Relaxed surfaces of LiSmSi (P-62m)

Miller indices refer to the conventional cell with roughly a = 7.1 Å, c = 4.3 Å. A slab's termination, or an adsorbate's site, needn't be the most stable one. Unless it was free, the lattice is the bulk crystal's, which may come from another functional.

A (11-21) slab (12 Li, 12 Si and 12 Sm atoms), relaxed in RPBE with the first 18 atoms held:
36
Lattice="8.4325 0 0 -0.8909 8.3853 0 0 0 25.2735" pbc="T T F"
Si 5.325 2.795 10.506
Si 2.217 5.59 10.506
Sm 3.726 0.194 10.724
Sm -0.2 3.726 10.724
Li 6.99 0.572 11.15
Li -0.17 7.011 11.15
Sm 5.124 5.698 11.455
Si 1.108 1.232 11.893
Li 2.938 3.267 11.992
Si 7.542 5.26 13.281
Si 4.434 8.055 13.281
Sm 5.943 2.659 13.5
Sm 2.017 6.191 13.5
Li 2.938 1.091 13.925
Li 0.774 3.037 13.925
Sm 7.341 8.162 14.231
Si 3.325 3.697 14.669
Li 5.155 5.732 14.768
Si 3.315 0.344 7.82
Si -0.008 3.333 7.82
Sm 6.151 1.28 7.994
Sm 0.623 6.252 7.994
Li 6.192 4.603 8.442
Li 3.923 6.643 8.442
Sm 2.788 3.1 8.73
Li 0.73 0.812 9.113
Si 6.415 7.133 9.135
Si 7.597 2.189 16.089
Si 1.374 7.786 16.089
Sm 5.178 0.266 16.214
Sm -0.282 5.177 16.214
Li 5.356 3.78 16.669
Li 3.193 5.725 16.669
Sm 1.942 2.16 16.792
Si 5.724 6.364 17.137
Li 7.396 8.223 17.47

A (11-21) slab (12 Li, 12 Si and 12 Sm atoms), relaxed in RPBE with the first 18 atoms held:
36
Lattice="8.4325 0 0 -0.8909 8.3853 0 0 0 25.2735" pbc="T T F"
Si 3.315 0.344 6.57
Si -0.008 3.333 6.57
Sm 6.151 1.28 6.744
Sm 0.623 6.252 6.744
Li 6.192 4.603 7.192
Li 3.923 6.643 7.192
Sm 2.788 3.1 7.48
Li 0.73 0.812 7.863
Si 6.415 7.133 7.885
Si 5.325 2.795 9.256
Si 2.217 5.59 9.256
Sm 3.726 0.194 9.474
Sm -0.2 3.726 9.474
Li 6.99 0.572 9.9
Li -0.17 7.011 9.9
Sm 5.124 5.698 10.205
Si 1.108 1.232 10.643
Li 2.938 3.267 10.742
Si 7.561 5.268 12.042
Si 4.439 8.075 12.042
Sm 5.943 2.659 12.269
Sm 2.016 6.191 12.269
Li 2.941 1.076 12.667
Li 0.759 3.038 12.667
Sm 7.309 8.127 13.016
Li 5.187 5.767 13.398
Si 3.304 3.674 13.552
Si 7.581 2.179 14.852
Si 1.366 7.769 14.852
Sm 5.156 0.278 14.971
Sm -0.269 5.156 14.971
Li 5.351 3.794 15.422
Li 3.207 5.722 15.422
Sm 1.913 2.127 15.591
Si 5.725 6.366 15.819
Li 7.382 8.208 16.228

A (11-21) slab (12 Li, 12 Si and 12 Sm atoms), relaxed in RPBE with the first 18 atoms held:
36
Lattice="8.4325 0 0 -0.8909 8.3853 0 0 0 25.2735" pbc="T T F"
Li 7.396 8.223 6.554
Si 5.724 6.364 6.886
Sm 1.942 2.16 7.231
Li 5.356 3.78 7.354
Li 3.193 5.725 7.354
Sm 5.178 0.266 7.809
Sm -0.282 5.177 7.809
Si 7.597 2.189 7.934
Si 1.374 7.786 7.934
Li 5.155 5.732 9.256
Si 3.325 3.697 9.355
Sm 7.341 8.162 9.793
Li 2.938 1.091 10.098
Li 0.774 3.037 10.098
Sm 5.943 2.659 10.524
Sm 2.017 6.191 10.524
Si 7.542 5.26 10.742
Si 4.434 8.055 10.742
Li 2.929 3.256 12.05
Si 1.114 1.238 12.154
Sm 5.107 5.679 12.601
Li 6.996 0.563 12.874
Li -0.179 7.016 12.874
Sm 3.735 0.191 13.277
Sm -0.204 3.734 13.277
Si 5.324 2.792 13.554
Si 2.214 5.59 13.554
Li 0.727 0.808 14.91
Si 6.41 7.127 14.895
Sm 2.78 3.091 15.299
Li 6.193 4.595 15.591
Li 3.915 6.644 15.591
Sm 6.147 1.272 16.039
Sm 0.616 6.247 16.039
Si 3.314 0.339 16.195
Si -0.013 3.331 16.195

A (11-21) slab with H added as an adsorbate (1 H, 12 Li, 12 Si and 12 Sm atoms), relaxed in RPBE with the first 18 atoms held:
37
Lattice="8.4325 0 0 -0.8909 8.3853 0 0 0 25.2735" pbc="T T F"
Si 3.315 0.344 6.57
Si -0.008 3.333 6.57
Sm 6.151 1.28 6.744
Sm 0.623 6.252 6.744
Li 6.192 4.603 7.192
Li 3.923 6.643 7.192
Sm 2.788 3.1 7.48
Li 0.73 0.812 7.863
Si 6.415 7.133 7.885
Si 5.325 2.795 9.256
Si 2.217 5.59 9.256
Sm 3.726 0.194 9.474
Sm -0.2 3.726 9.474
Li 6.99 0.572 9.9
Li -0.17 7.011 9.9
Sm 5.124 5.698 10.205
Si 1.108 1.232 10.643
Li 2.938 3.267 10.742
Si 4.439 8.075 12.027
Si 7.571 5.264 12.05
Sm 5.958 2.657 12.266
Sm 2.012 6.204 12.316
Li 0.749 3.06 12.647
Li 2.94 1.082 12.661
Sm 7.304 8.111 13.05
Si 3.354 3.689 13.434
Li 5.159 5.772 13.408
Si 7.548 2.181 14.821
Si 1.351 7.814 14.839
Sm 5.117 0.275 14.966
Sm -0.188 5.156 15.101
Li 5.371 3.82 15.367
Sm 1.901 2.3 15.563
Li 3.031 5.623 15.68
Si 5.73 6.391 15.813
Li 7.386 8.267 16.24
H 1.639 4.416 16.433

A (11-21) slab with H added as an adsorbate (1 H, 12 Li, 12 Si and 12 Sm atoms), relaxed in RPBE with the first 18 atoms held:
37
Lattice="8.4325 0 0 -0.8909 8.3853 0 0 0 25.2735" pbc="T T F"
Li 7.396 8.223 6.554
Si 5.724 6.364 6.886
Sm 1.942 2.16 7.231
Li 5.356 3.78 7.354
Li 3.193 5.725 7.354
Sm 5.178 0.266 7.809
Sm -0.282 5.177 7.809
Si 7.597 2.189 7.934
Si 1.374 7.786 7.934
Li 5.155 5.732 9.256
Si 3.325 3.697 9.355
Sm 7.341 8.162 9.793
Li 2.938 1.091 10.098
Li 0.774 3.037 10.098
Sm 5.943 2.659 10.524
Sm 2.017 6.191 10.524
Si 7.542 5.26 10.742
Si 4.434 8.055 10.742
Si 1.098 1.249 12.126
Li 2.934 3.272 12.064
Sm 5.12 5.698 12.634
Li 6.991 0.586 12.893
Li -0.193 7.052 12.888
Sm 3.737 0.232 13.281
Sm -0.198 3.751 13.3
Si 5.335 2.786 13.481
Si 2.224 5.618 13.575
Li 0.72 0.88 14.931
Si 6.371 7.172 14.916
Sm 2.927 3.179 15.401
Li 3.906 6.69 15.659
Li 6.067 4.563 15.792
Sm 0.554 6.276 16.019
Sm 6.06 1.461 16.097
Si 3.19 0.331 16.161
Si 0.036 3.34 16.19
H 4.827 3.38 16.639

A (11-21) slab with H added as an adsorbate (1 H, 12 Li, 12 Si and 12 Sm atoms), relaxed in RPBE with the first 18 atoms held:
37
Lattice="8.4325 0 0 -0.8909 8.3853 0 0 0 25.2735" pbc="T T F"
Li 7.396 8.223 6.554
Si 5.724 6.364 6.886
Sm 1.942 2.16 7.231
Li 5.356 3.78 7.354
Li 3.193 5.725 7.354
Sm 5.178 0.266 7.809
Sm -0.282 5.177 7.809
Si 7.597 2.189 7.934
Si 1.374 7.786 7.934
Li 5.155 5.732 9.256
Si 3.325 3.697 9.355
Sm 7.341 8.162 9.793
Li 2.938 1.091 10.098
Li 0.774 3.037 10.098
Sm 5.943 2.659 10.524
Sm 2.017 6.191 10.524
Si 7.542 5.26 10.742
Si 4.434 8.055 10.742
Si 1.121 1.247 12.12
Li 2.936 3.264 12.067
Sm 5.126 5.7 12.621
Li 7.021 0.581 12.858
Li -0.164 7.043 12.858
Sm 3.76 0.193 13.306
Sm -0.206 3.759 13.306
Si 5.342 2.785 13.529
Si 2.205 5.606 13.529
Li 0.795 0.884 14.882
Si 6.449 7.171 14.865
Sm 2.913 3.239 15.422
Li 6.011 4.638 15.835
Li 3.977 6.467 15.835
Sm 6.18 1.27 16.018
Sm 0.61 6.279 16.018
Si 3.301 0.359 16.203
Si 0.008 3.32 16.203
H 4.223 4.696 16.515

A (11-21) slab with H added as an adsorbate (1 H, 12 Li, 12 Si and 12 Sm atoms), relaxed in RPBE with the first 18 atoms held:
37
Lattice="8.4325 0 0 -0.8909 8.3853 0 0 0 25.2735" pbc="T T F"
Si 3.315 0.344 6.57
Si -0.008 3.333 6.57
Sm 6.151 1.28 6.744
Sm 0.623 6.252 6.744
Li 6.192 4.603 7.192
Li 3.923 6.643 7.192
Sm 2.788 3.1 7.48
Li 0.73 0.812 7.863
Si 6.415 7.133 7.885
Si 5.325 2.795 9.256
Si 2.217 5.59 9.256
Sm 3.726 0.194 9.474
Sm -0.2 3.726 9.474
Li 6.99 0.572 9.9
Li -0.17 7.011 9.9
Sm 5.124 5.698 10.205
Si 1.108 1.232 10.643
Li 2.938 3.267 10.742
Si 7.572 5.283 12.034
Si 4.453 8.088 12.034
Sm 5.955 2.676 12.315
Sm 2.032 6.204 12.315
Li 2.971 1.077 12.638
Li 0.758 3.068 12.638
Sm 7.312 8.13 13.061
Si 3.348 3.723 13.343
Li 5.18 5.759 13.423
Si 7.583 2.199 14.877
Si 1.386 7.773 14.877
Sm 5.152 0.268 14.99
Sm -0.278 5.151 14.99
Sm 2.037 2.265 15.511
Li 5.161 3.801 15.659
Li 3.234 5.534 15.659
Si 5.786 6.434 15.794
Li 7.447 8.28 16.267
H 3.386 3.765 16.558

A (11-21) slab with CO added as an adsorbate (1 C, 12 Li, 1 O, 12 Si and 12 Sm atoms), relaxed in RPBE with the first 18 atoms held:
38
Lattice="8.4325 0 0 -0.8909 8.3853 0 0 0 25.2735" pbc="T T F"
Li 7.396 8.223 6.554
Si 5.724 6.364 6.886
Sm 1.942 2.16 7.231
Li 5.356 3.78 7.354
Li 3.193 5.725 7.354
Sm 5.178 0.266 7.809
Sm -0.282 5.177 7.809
Si 7.597 2.189 7.934
Si 1.374 7.786 7.934
Li 5.155 5.732 9.256
Si 3.325 3.697 9.355
Sm 7.341 8.162 9.793
Li 2.938 1.091 10.098
Li 0.774 3.037 10.098
Sm 5.943 2.659 10.524
Sm 2.017 6.191 10.524
Si 7.542 5.26 10.742
Si 4.434 8.055 10.742
Si 1.116 1.24 12.134
Li 2.925 3.258 12.059
Sm 5.1 5.674 12.609
Li -0.195 7.023 12.847
Li 6.997 0.572 12.877
Sm 3.754 0.18 13.301
Sm -0.173 3.769 13.272
Si 2.179 5.608 13.512
Si 5.387 2.792 13.601
Li 0.733 0.829 14.801
Si 6.337 7.125 14.89
Sm 2.818 3.178 15.351
Li 6.15 4.614 15.639
Li 3.792 6.521 15.75
Sm 6.093 1.203 16.048
Sm 0.634 6.442 16.023
Si 3.317 0.404 16.224
Si -0.038 3.226 16.326
C 1.205 4.304 17.033
O 2.423 4.795 17.057

A (11-21) slab with CO added as an adsorbate (1 C, 12 Li, 1 O, 12 Si and 12 Sm atoms), relaxed in RPBE with the first 18 atoms held:
38
Lattice="8.4325 0 0 -0.8909 8.3853 0 0 0 25.2735" pbc="T T F"
Li 7.396 8.223 6.554
Si 5.724 6.364 6.886
Sm 1.942 2.16 7.231
Li 5.356 3.78 7.354
Li 3.193 5.725 7.354
Sm 5.178 0.266 7.809
Sm -0.282 5.177 7.809
Si 7.597 2.189 7.934
Si 1.374 7.786 7.934
Li 5.155 5.732 9.256
Si 3.325 3.697 9.355
Sm 7.341 8.162 9.793
Li 2.938 1.091 10.098
Li 0.774 3.037 10.098
Sm 5.943 2.659 10.524
Sm 2.017 6.191 10.524
Si 7.542 5.26 10.742
Si 4.434 8.055 10.742
Li 2.92 3.239 12.051
Si 1.112 1.234 12.163
Sm 5.097 5.671 12.577
Li 6.987 0.556 12.898
Li -0.197 7.015 12.873
Sm 3.752 0.148 13.296
Sm -0.233 3.736 13.276
Si 5.299 2.754 13.528
Si 2.198 5.575 13.553
Si 6.38 7.084 14.847
Li 0.655 0.782 14.928
Sm 2.768 3.054 15.301
Li 6.142 4.591 15.62
Li 3.928 6.47 15.787
Sm 0.549 6.216 16.023
Sm 6.014 1.349 16.119
Si 3.207 0.237 16.168
Si -0.044 3.289 16.173
C 4.826 3.344 16.851
O 4.241 4.412 17.011
